Relaxed structures from a DFT study of these cases:
- an O vacancy with added N near the interface of amorphous HfO2 on amorphous InGa3Zn2O8
- an O vacancy near the interface of amorphous HfO2 on amorphous InGa3Zn2O8

They can include metastable forms and reference structures, such as a clean host or a free molecule. Learned potentials proposed many of the starting structures, and made any amorphous part.

A periodic cell (Ga30Hf40In10NO159Zn20, charge +3), relaxed in r2SCAN:
260
Lattice="11 0 0 0 11 0 0 0 25.96" pbc="T T T"
Ga 0.895 4.926 0.166
O 0.623 1.403 0.439
Ga 1.843 9.377 0.557
O 4.394 10.949 0.649
O 4.545 5.751 0.755
O 0.601 8.043 0.817
Zn 4.844 1.853 0.948
O 10.288 5.864 0.947
O 3.475 8.466 0.923
In 9.723 2.456 1.061
O 7.714 9.967 1.346
O 1.841 5.587 1.665
O 7.21 5.86 1.708
Zn 7.313 0.849 1.777
Zn 7.121 7.967 1.784
In 9.793 9.832 1.866
O 1.018 10.364 1.94
Zn 5.726 4.563 2.025
O 3.187 1.961 2.08
Ga 4.545 9.775 2.116
Ga 1.407 1.299 2.165
O 6.223 2.616 2.172
Zn 2.671 3.834 2.264
Ga 0.481 6.811 2.296
O 9.088 7.797 2.35
In 3.476 6.805 2.439
O 9.37 0.884 2.486
O 0.782 3.121 2.539
O 8.903 3.692 2.543
Ga 8.917 5.569 2.53
O 5.292 8.086 2.846
O 5.789 0.057 3.03
O 1.679 7.866 3.235
O 4.119 4.75 3.277
O 3.343 10.193 3.464
O 10.582 5.787 3.573
Zn 4.092 1.054 3.653
Zn 7.544 2.895 3.656
Ga 1.504 9.696 3.725
Ga 0.268 4.122 4.019
O 1.142 0.742 4.062
O 10.265 9.648 4.066
O 8.136 6.039 4.268
In 10.042 0.797 4.527
In 9.042 7.92 4.506
Ga 6.703 10.617 4.541
O 3.616 6.873 4.704
Ga 5.492 7.823 4.712
O 7.104 8.862 4.763
O 7.964 0.973 4.957
O 10.235 2.955 5.043
Ga 3.527 4.987 5.033
O 1.708 4.646 5.117
O 3.643 2.098 5.154
O 6.641 3.556 5.191
Ga 7.259 5.211 5.608
O 1.624 9.361 5.6
O 5.894 6.399 5.795
Ga 2.731 7.969 5.894
In 1.932 1.236 5.953
O 5.806 0.184 6.059
Zn 5.047 2.865 6.169
O 4.507 8.656 6.301
O 9.708 7.801 6.494
O 10.792 0.3 6.588
Zn 10.95 9.264 6.584
Ga 7.404 1.128 6.77
Ga 10.352 3.245 6.847
O 3.936 4.486 6.794
Zn 1.556 5.134 7.072
O 1.092 2.668 7.241
Ga 4.653 10.298 7.168
O 8.067 5.202 7.29
O 1.976 7.098 7.319
O 2.976 0.064 7.381
O 10.67 4.945 7.442
Zn 5.391 7.178 7.448
O 8.988 2.236 7.63
O 6.215 2.255 7.624
Ga 9.503 6.375 7.628
O 8.23 10.665 7.675
Ga 9.858 0.437 8.222
O 7.007 7.602 8.503
In 7.545 3.661 8.633
Ga 4.046 4.543 8.711
Ga 7.384 9.372 8.703
O 0.153 9.711 8.694
Ga 1.972 10.234 8.729
O 5.674 10.213 8.74
Zn 1.725 2.331 8.949
O 4.33 6.582 8.937
Ga 2.551 7.191 9.113
O 3.675 2.718 9.185
O 2.231 5.182 9.199
O 3.269 9.031 9.188
Zn 5.388 1.574 9.307
O 5.786 4.54 9.355
O 9.869 6.969 9.359
O 1.912 0.574 9.946
O 9.819 0.895 10.027
O 7.121 2.195 10.136
In 6.199 6.461 10.108
O 8.636 9.377 10.143
Ga 10.541 8.578 10.211
Ga 4.509 9.789 10.425
O 8.115 4.926 10.474
O 1.299 7.656 10.457
O 1.001 2.863 10.704
O 4.707 0.563 10.825
Ga 1.684 4.583 10.865
Ga 9.588 5.919 10.86
Ga 8.26 1.057 10.998
Zn 0.43 0.391 11.104
O 5.943 8.677 11.053
In 3.188 1.922 11.247
O 3.284 4.027 11.633
O 0.087 5.149 11.606
Zn 7.252 3.628 11.666
Ga 7.616 9.178 11.663
O 5.264 6.306 11.921
O 0.233 9.505 11.873
O 3.486 9.135 12.039
N 9.495 7.381 12.103
Ga 1.746 8.259 12.227
O 7.398 10.896 12.204
In 10.397 3.018 12.343
O 8.428 2.212 12.461
Ga 4.529 4.832 12.636
O 8.145 7.662 12.582
Zn 5.077 8.018 12.739
O 0 1.085 12.82
O 2.165 6.526 12.946
O 2.767 1.056 13.037
O 5.946 3.682 12.986
O 10.229 7.243 13.289
O 1.143 3.582 13.507
Zn 10.386 10.322 13.506
Zn 3.251 10.27 13.628
O 9.584 4.452 13.698
Hf 0.444 5.483 13.811
Hf 7.175 0.951 14.089
O 1.971 8.684 14.238
Hf 1.444 1.744 14.387
O 4.361 5.242 14.472
O 4.961 8.069 14.649
O 8.761 10.778 14.567
Zn 8.653 6.738 14.679
Hf 3.182 6.974 14.782
O 5.454 1.967 14.924
Hf 5.831 3.98 15.096
O 6.092 10.582 15.182
O 0.394 10.937 15.204
O 10.642 2.354 15.322
O 8.072 2.23 15.372
O 7.432 5.161 15.399
O 1.751 5.662 15.372
O 3.049 10.816 15.47
O 10.262 5.848 15.61
O 2.591 2.607 15.735
Hf 9.332 3.953 15.742
O 8.027 7.954 16.029
Hf 9.64 0.842 16.08
Hf 1.469 9.511 16.23
Hf 4.656 0.719 16.336
Hf 6.192 8.817 16.315
O 2.682 7.733 16.626
O 10.985 8.102 16.74
O 0.156 4.017 17.105
O 5.55 3.997 17.072
Hf 0.761 6.224 17.082
O 5.498 7.217 17.425
Hf 2.003 3.135 17.502
O 4.809 9.817 17.492
O 10.104 10.405 17.498
O 8.544 4.366 17.578
O 6.108 1.202 17.692
Hf 9.133 8.521 17.747
Hf 6.897 5.644 17.793
O 9.502 1.884 17.869
O 7.427 9.676 17.887
O 2.209 10.085 17.949
O 3.635 1.863 17.98
O 2.344 5.048 18.054
Hf 3.688 8.176 18.427
O 1.082 1.67 18.558
O 8.252 6.89 18.66
Hf 5.421 2.863 18.845
Hf 10.075 3.681 18.878
O 10.8 5.802 18.876
O 1.71 7.619 19.056
Hf 10.261 0.5 19.21
Hf 6.633 0.057 19.331
Hf 2.802 0.467 19.402
O 6.151 4.833 19.422
O 10.144 8.454 19.552
O 3.922 6.568 19.699
O 7.074 2.158 19.843
O 4.793 0.978 20.045
Hf 1.842 5.731 19.962
O 3.536 9.512 20.045
O 8.538 10.846 20.125
O 0.878 3.902 20.182
O 8.864 4.569 20.186
O 0.885 10.788 20.237
O 4.278 3.481 20.423
Hf 9.493 6.518 20.43
O 9.97 2.147 20.458
Hf 0.913 8.797 20.581
O 6.281 9.81 20.971
O 2.453 1.649 21.124
Hf 4.804 5.376 21.171
O 0.43 6.793 21.302
O 8.133 7.711 21.337
Hf 7.723 3.321 21.358
Hf 0.657 2.375 21.545
O 2.728 5.633 21.759
Hf 8.213 9.659 21.844
Hf 4.479 9.078 21.871
Hf 4.301 2.05 22.016
O 6.681 4.933 21.991
O 5.382 7.216 22.042
O 10.352 9.481 21.981
O 2.369 8.465 22.083
O 9.167 5.662 22.416
O 6.31 2.185 22.512
O 4.284 10.995 22.529
O 4.294 4.002 22.898
Hf 7.301 6.698 22.949
O 8.787 2.836 22.991
O 0.565 3.539 23.141
Hf 1.714 6.816 23.096
O 0.498 0.99 23.238
O 7.307 8.727 23.512
O 8.752 10.803 23.517
Hf 10.742 10.209 23.789
Hf 9.698 4.441 23.916
O 3.227 1.762 24.049
O 0.425 8.26 23.998
O 4.31 8.942 24.028
Hf 7.168 2.207 24.423
O 3.162 6.369 24.418
O 0.367 5.839 24.501
O 5.848 5.967 24.485
Hf 3.975 10.888 24.561
O 6.119 0.332 24.663
Hf 1.322 2.211 24.701
O 8.577 6.509 24.693
Hf 4.2 4.492 24.784
O 1.944 10.375 24.988
O 8.107 3.91 25.13
Hf 7.547 9.992 25.173
O 5.488 3.024 25.412
Hf 10.242 7.404 25.4
Hf 4.693 7.476 25.369
O 10.738 3.536 25.544
O 9.654 9.438 25.532
O 2.393 3.848 25.568
Zn 7.263 5.492 25.81
O 8.232 1.253 25.911
O 6.364 8.382 25.947

A periodic cell (Ga30Hf40In10NO159Zn20, charge +3, net moment 2 μB), relaxed in r2SCAN:
260
Lattice="11 0 0 0 11 0 0 0 25.96" pbc="T T T"
O 6.316 8.411 0.027
Ga 0.887 4.856 0.228
O 0.601 1.297 0.362
Ga 1.837 9.343 0.582
O 4.316 10.981 0.666
O 4.533 5.741 0.752
O 0.56 8.047 0.86
O 3.48 8.458 0.94
Zn 4.795 1.883 0.975
O 10.296 5.845 0.991
In 9.692 2.467 1.065
O 7.746 9.948 1.36
Zn 7.317 0.851 1.743
O 1.839 5.538 1.727
O 7.204 5.869 1.715
Zn 7.105 7.978 1.792
In 9.82 9.82 1.86
Zn 5.719 4.571 2.031
O 1.053 10.359 1.98
Ga 1.393 1.296 2.086
O 3.152 2.012 2.127
Ga 4.535 9.777 2.101
O 6.247 2.64 2.183
O 0.609 3.062 2.336
Ga 0.524 6.814 2.328
O 9.065 7.796 2.385
O 9.388 0.884 2.459
Ga 8.906 5.663 2.549
In 3.497 6.773 2.454
Zn 2.588 3.823 2.6
O 8.979 3.759 2.649
O 5.809 0.066 2.947
O 5.269 8.081 2.881
O 1.737 7.902 3.216
O 4.207 4.806 3.308
O 3.408 10.235 3.509
Zn 4.147 1.091 3.648
O 10.594 5.843 3.62
Zn 7.528 2.955 3.674
Ga 0.055 4.065 3.805
Ga 1.598 9.737 3.756
O 1.181 0.835 4.05
O 10.233 9.701 4.109
O 8.123 6.103 4.306
In 10.072 0.847 4.495
In 9.005 7.987 4.527
Ga 6.736 10.672 4.46
O 1.792 4.144 4.652
Ga 5.465 7.861 4.733
O 7.973 1.073 4.85
O 3.534 6.803 4.77
O 7.076 8.924 4.782
Ga 3.445 4.935 5.027
O 3.801 2.287 5.07
O 10.231 2.991 5.063
O 6.713 3.627 5.277
O 1.601 9.318 5.597
Ga 7.266 5.311 5.677
In 1.938 1.781 5.78
O 5.787 0.344 5.896
O 5.892 6.492 5.882
Ga 2.69 7.933 5.934
Zn 5.071 3.028 6.235
O 4.458 8.74 6.231
O 9.651 7.967 6.522
Zn 10.893 9.444 6.467
O 10.834 0.483 6.558
Ga 7.372 1.302 6.626
Ga 10.326 3.497 6.811
O 3.709 4.553 6.864
Ga 4.562 10.473 6.932
O 2.922 0.311 7.126
O 1.092 2.971 7.296
Zn 1.66 5.104 7.42
O 10.716 5.185 7.406
O 8.104 5.319 7.354
O 1.992 7.072 7.387
Zn 5.443 7.415 7.484
O 6.242 2.353 7.62
O 8.999 2.442 7.578
Ga 9.48 6.556 7.647
O 8.232 10.872 7.554
Ga 9.84 0.709 8.105
O 7.103 7.844 8.518
O 0.221 9.766 8.536
O 5.55 10.364 8.508
Ga 1.966 10.487 8.471
Ga 7.27 9.669 8.595
In 7.586 3.719 8.701
Ga 4.094 4.605 8.819
Zn 1.718 2.551 9.014
O 4.425 6.783 8.985
O 3.13 9.17 9.033
O 3.748 2.765 9.103
Ga 2.64 7.278 9.133
Zn 5.446 1.494 9.21
O 5.858 4.712 9.271
O 2.373 5.287 9.429
O 9.795 7.205 9.449
O 1.899 0.711 9.822
O 9.977 1.106 9.898
Ga 10.921 8.631 9.963
In 6.306 6.592 10.069
O 7.114 2.233 10.156
O 8.152 10.14 10.197
Ga 4.26 9.794 10.378
O 8.23 4.868 10.495
O 1.37 7.61 10.486
O 4.68 0.517 10.679
Ga 8.301 1.004 10.82
O 1.288 3.074 10.838
Ga 9.601 6.002 10.851
Zn 0.472 0.404 11.036
O 5.751 8.712 10.969
In 3.326 2.018 11.138
Ga 1.947 4.859 11.284
O 3.647 4.073 11.586
O 0.015 5.205 11.631
O 0.058 9.525 11.64
Ga 7.16 9.602 11.638
Zn 7.5 3.537 11.827
O 5.62 6.31 11.977
N 8.353 7.172 12.019
O 3.344 9.085 11.953
O 8.756 2.064 12.29
In 10.622 2.95 12.263
O 7.03 0.208 12.356
Ga 1.457 8.066 12.389
Ga 4.944 4.77 12.611
O 8.201 8.267 12.607
Zn 4.894 7.954 12.654
O 2.212 6.292 12.751
O 0.419 1.04 12.9
O 3.261 1.148 12.986
O 6.187 3.546 13.202
O 10.819 7.441 13.38
Zn 10.411 10.362 13.372
O 1.285 3.653 13.459
Zn 3.251 10.264 13.489
O 9.64 4.247 13.729
Hf 0.26 5.489 13.845
Hf 7.264 0.948 14.213
O 2.161 8.549 14.173
Hf 1.964 1.942 14.258
O 4.316 5.204 14.322
O 8.842 10.779 14.499
O 4.957 7.95 14.589
Hf 3.174 6.825 14.739
Zn 9.828 7.891 15.017
O 5.629 1.835 15.153
O 0.147 10.228 15.159
O 6.185 10.461 15.216
O 8.556 2.172 15.332
Hf 5.312 3.776 15.335
O 1.647 5.623 15.321
O 2.921 10.946 15.303
O 3.162 2.925 15.567
O 10.099 5.898 15.605
Hf 8.919 4.168 15.711
O 7.04 4.889 15.686
O 0.713 1.737 15.848
Hf 9.946 0.743 16.048
O 8.165 8.093 15.983
Hf 6.194 8.624 16.199
Hf 1.608 9.372 16.164
Hf 4.662 0.455 16.377
O 2.701 7.56 16.615
O 10.983 8.021 16.746
O 10.998 3.966 16.955
Hf 0.677 6.08 17.081
Hf 1.864 2.923 17.233
O 4.65 9.566 17.212
O 5.276 3.927 17.303
O 5.514 7.057 17.4
O 9.856 10.336 17.531
O 8.458 4.241 17.688
O 5.986 1.012 17.786
O 9.606 1.791 17.837
O 3.506 1.683 17.881
Hf 6.784 5.444 17.903
Hf 8.959 8.479 17.881
O 2.12 10.123 17.879
O 2.175 4.786 18.019
O 7.191 9.455 18.047
Hf 3.715 7.962 18.42
O 1.058 1.739 18.698
O 8.161 6.756 18.684
Hf 5.272 2.691 18.944
Hf 10.084 3.583 18.851
O 10.754 5.697 18.873
O 1.727 7.487 19.048
Hf 10.208 0.428 19.219
Hf 2.703 0.425 19.394
Hf 6.59 10.948 19.436
O 6.187 4.572 19.602
O 3.93 6.326 19.615
O 10.114 8.322 19.57
O 7.004 2.005 19.87
Hf 1.82 5.577 19.945
O 3.618 9.375 19.945
O 4.676 0.9 20.078
O 8.517 10.709 20.131
O 8.883 4.449 20.232
O 0.848 10.652 20.177
O 0.746 3.887 20.323
O 9.891 2.034 20.463
O 4.135 3.396 20.472
Hf 9.462 6.404 20.454
Hf 0.872 8.672 20.564
O 6.263 9.784 21.097
O 2.357 1.551 21.175
Hf 4.771 5.271 21.236
Hf 7.625 3.273 21.317
O 0.41 6.696 21.299
O 8.103 7.646 21.337
Hf 0.568 2.304 21.553
O 2.709 5.593 21.751
Hf 4.435 9.017 21.865
Hf 8.223 9.582 21.893
O 5.342 7.159 22.011
O 10.351 9.405 21.999
Hf 4.195 1.98 22.071
O 6.646 4.874 22.087
O 2.342 8.402 22.053
O 9.146 5.644 22.443
O 6.217 2.133 22.52
O 4.202 10.928 22.535
O 4.241 3.962 22.94
O 8.693 2.823 22.98
Hf 7.288 6.65 22.967
Hf 1.684 6.751 23.099
O 0.485 3.483 23.153
O 0.469 0.934 23.252
O 8.758 10.751 23.534
O 7.327 8.661 23.561
Hf 10.756 10.147 23.81
Hf 9.664 4.386 23.922
O 0.422 8.191 24.009
O 4.306 8.891 24.019
O 3.195 1.701 24.063
Hf 7.112 2.18 24.414
O 3.147 6.348 24.42
O 0.361 5.782 24.536
O 5.842 5.96 24.505
Hf 3.946 10.829 24.57
O 6.095 0.286 24.671
Hf 1.284 2.19 24.684
O 8.573 6.451 24.723
Hf 4.158 4.478 24.823
O 1.932 10.27 24.976
O 8.097 3.847 25.182
Hf 7.551 9.975 25.188
O 5.456 3.004 25.428
Hf 10.241 7.343 25.414
Hf 4.687 7.453 25.373
O 2.359 3.82 25.535
O 9.659 9.39 25.542
O 10.712 3.503 25.554
Zn 7.25 5.443 25.823
O 8.201 1.223 25.902

A periodic cell (Ga30Hf40In10NO159Zn20, charge +1), relaxed in r2SCAN:
260
Lattice="11 0 0 0 11 0 0 0 25.96" pbc="T T T"
O 6.313 8.404 0.011
Ga 0.887 4.858 0.2
O 0.633 1.335 0.385
Ga 1.832 9.37 0.579
O 4.535 5.756 0.745
O 4.316 10.997 0.675
O 0.515 8.105 0.869
O 3.471 8.472 0.931
Zn 4.794 1.899 0.986
O 10.302 5.859 0.965
In 9.732 2.469 1.097
O 7.739 9.968 1.327
Zn 7.322 0.864 1.733
O 1.849 5.547 1.688
O 7.209 5.884 1.706
Zn 7.102 7.997 1.791
In 9.817 9.814 1.851
Zn 5.735 4.586 2.027
O 1.067 10.385 1.978
Ga 1.416 1.315 2.118
Ga 4.537 9.794 2.113
O 3.169 2.043 2.164
O 6.238 2.645 2.175
Ga 0.528 6.81 2.297
O 0.613 3.071 2.372
In 3.504 6.793 2.45
O 9.042 7.804 2.391
O 9.387 0.874 2.469
O 8.932 3.757 2.613
Ga 8.9 5.655 2.559
Zn 2.621 3.86 2.657
O 5.285 8.104 2.871
O 5.813 0.079 2.976
O 1.737 7.891 3.189
O 4.259 4.865 3.329
O 3.394 10.228 3.509
O 10.591 5.845 3.586
Zn 4.131 1.083 3.689
Zn 7.518 2.958 3.673
Ga 1.57 9.714 3.752
Ga 0.139 4.102 3.855
O 1.184 0.815 4.07
O 10.27 9.691 4.074
O 8.153 6.088 4.325
In 10.084 0.84 4.509
In 9.038 7.98 4.542
Ga 6.749 10.681 4.488
O 1.87 4.322 4.579
Ga 5.484 7.86 4.738
O 3.584 6.902 4.774
O 7.099 8.925 4.771
O 7.998 1.07 4.883
O 10.273 2.998 5.052
Ga 3.517 5.035 5.065
O 3.743 2.2 5.159
O 6.68 3.63 5.25
O 1.615 9.319 5.598
Ga 7.305 5.278 5.702
O 5.817 0.349 5.936
In 1.938 1.532 5.908
O 5.919 6.462 5.853
Ga 2.759 7.992 6.004
Zn 5.045 3.02 6.258
O 4.534 8.748 6.282
O 9.699 7.942 6.525
O 10.87 0.46 6.599
Zn 10.95 9.406 6.575
Ga 7.395 1.305 6.674
Ga 10.397 3.489 6.809
O 3.773 4.588 6.877
Ga 4.654 10.452 7.029
O 2.972 0.196 7.237
O 1.153 2.933 7.268
O 10.811 5.196 7.298
O 8.154 5.28 7.377
O 2.064 7.123 7.446
Zn 1.752 5.128 7.466
Zn 5.563 7.371 7.489
O 6.286 2.416 7.629
O 9.063 2.437 7.574
O 8.273 10.883 7.599
Ga 9.546 6.522 7.67
Ga 9.859 0.736 8.163
O 7.12 7.87 8.511
O 0.297 9.714 8.592
Ga 2.048 10.394 8.626
O 5.653 10.463 8.573
Ga 7.33 9.664 8.668
In 7.681 3.672 8.796
Ga 4.236 4.659 8.931
O 4.508 6.666 8.919
Zn 1.779 2.591 9.002
O 3.808 2.817 9.121
O 3.29 9.137 9.14
Zn 5.458 1.502 9.232
Ga 2.745 7.256 9.205
O 9.871 7.104 9.443
O 2.427 5.288 9.46
O 6.01 4.691 9.575
O 1.901 0.725 9.85
O 9.919 1.088 9.972
Ga 10.909 8.556 9.999
O 7.113 2.087 10.158
O 8.294 9.976 10.249
In 6.325 6.704 10.262
O 8.804 4.253 10.538
O 1.442 7.645 10.508
Ga 4.326 9.826 10.548
O 4.673 0.573 10.741
O 1.184 3.076 10.765
Ga 8.23 0.857 10.928
Ga 9.466 5.966 10.962
O 5.798 8.772 11.04
Zn 0.449 0.436 11.056
In 3.272 1.998 11.162
Ga 1.867 4.833 11.282
O 0.039 5.285 11.645
O 3.505 3.994 11.681
Ga 7.422 9.282 11.739
O 0.085 9.533 11.654
Zn 7.411 3.499 11.779
O 4.878 6.449 11.772
N 7.908 6.616 11.768
O 3.333 9.155 12.047
In 10.41 3.045 12.074
O 8.575 1.962 12.437
Ga 1.448 8.085 12.4
O 7.122 10.942 12.372
Ga 4.798 4.872 12.574
O 7.942 7.81 12.689
O 2.15 6.324 12.83
Zn 4.942 8.058 12.757
O 0.257 1.16 12.863
O 3.099 1.105 13.002
O 6.107 3.722 13.119
O 10.719 7.441 13.307
O 1.229 3.703 13.364
Zn 10.44 10.363 13.383
Zn 3.202 10.259 13.603
O 9.632 4.239 13.713
Hf 0.244 5.522 13.808
Hf 7.358 0.909 14.135
Hf 1.824 2.036 14.175
O 2.059 8.554 14.211
O 4.284 5.233 14.357
Zn 9.179 7.62 14.444
O 8.869 10.7 14.566
Hf 3.136 6.846 14.732
O 4.911 7.991 14.671
O 5.69 1.853 15.012
O 0.274 10.421 15.115
Hf 5.346 3.796 15.25
O 6.179 10.468 15.22
O 8.582 2.154 15.313
O 1.62 5.62 15.327
O 3.003 10.831 15.425
O 3.156 2.88 15.514
O 7.063 4.899 15.649
O 10.033 5.933 15.556
Hf 8.946 4.154 15.692
O 0.687 1.845 15.838
O 8.088 8.022 15.927
Hf 9.967 0.768 16.043
Hf 1.516 9.35 16.189
Hf 4.709 0.523 16.302
Hf 6.177 8.679 16.253
O 2.702 7.585 16.62
O 10.972 8.017 16.788
O 10.947 3.995 16.94
Hf 0.616 6.086 17.03
Hf 1.886 2.932 17.192
O 5.286 3.937 17.237
O 5.495 7.105 17.443
O 4.741 9.678 17.387
O 9.962 10.338 17.507
O 6.037 1.102 17.727
O 8.437 4.234 17.678
O 9.59 1.79 17.843
Hf 6.781 5.475 17.847
Hf 9.069 8.443 17.754
O 3.515 1.715 17.864
O 2.13 10.033 17.93
O 2.145 4.792 17.996
O 7.32 9.51 17.965
Hf 3.686 8.033 18.407
O 8.198 6.774 18.62
O 1.07 1.726 18.656
Hf 10.065 3.596 18.834
Hf 5.281 2.719 18.893
O 10.752 5.709 18.871
O 1.711 7.506 19.06
Hf 10.192 0.423 19.214
Hf 6.583 10.948 19.337
Hf 2.707 0.427 19.353
O 6.163 4.623 19.544
O 10.107 8.358 19.546
O 3.897 6.358 19.603
O 6.991 2.027 19.859
Hf 1.805 5.595 19.906
O 4.683 0.899 20.024
O 3.535 9.394 20.002
O 8.487 10.751 20.12
O 8.876 4.473 20.226
O 0.831 10.697 20.204
O 0.747 3.888 20.31
O 9.893 2.049 20.447
Hf 9.454 6.437 20.421
O 4.155 3.402 20.452
Hf 0.889 8.7 20.536
O 6.235 9.767 21.003
O 2.378 1.552 21.157
Hf 4.755 5.292 21.188
Hf 7.625 3.277 21.299
O 0.393 6.725 21.286
O 8.078 7.653 21.312
Hf 0.582 2.296 21.517
O 2.691 5.593 21.729
Hf 8.183 9.594 21.843
Hf 4.43 9.035 21.856
Hf 4.21 1.99 22.039
O 6.636 4.89 22.043
O 5.32 7.167 21.997
O 10.313 9.407 21.975
O 2.325 8.418 22.072
O 9.132 5.665 22.446
O 6.226 2.146 22.521
O 4.245 10.947 22.537
O 4.238 3.967 22.918
Hf 7.264 6.66 22.946
O 8.708 2.81 22.951
O 0.49 3.47 23.131
Hf 1.675 6.76 23.069
O 0.456 0.93 23.242
O 7.249 8.693 23.505
O 8.723 10.754 23.503
Hf 10.719 10.148 23.772
Hf 9.678 4.376 23.875
O 3.192 1.708 24.042
O 0.419 8.208 24
O 4.288 8.91 24.021
Hf 7.12 2.207 24.409
O 3.134 6.356 24.406
O 0.346 5.788 24.508
O 5.824 5.971 24.484
Hf 3.952 10.849 24.569
O 6.099 0.307 24.691
Hf 1.285 2.181 24.671
O 8.533 6.565 24.716
Hf 4.158 4.486 24.796
O 1.94 10.303 24.978
O 8.061 3.926 25.084
Hf 7.535 9.962 25.155
O 5.448 3.015 25.422
Hf 10.237 7.353 25.396
Hf 4.667 7.462 25.364
O 10.696 3.507 25.54
O 2.352 3.825 25.498
O 9.637 9.406 25.51
Zn 7.253 5.502 25.807
O 8.22 1.292 25.904
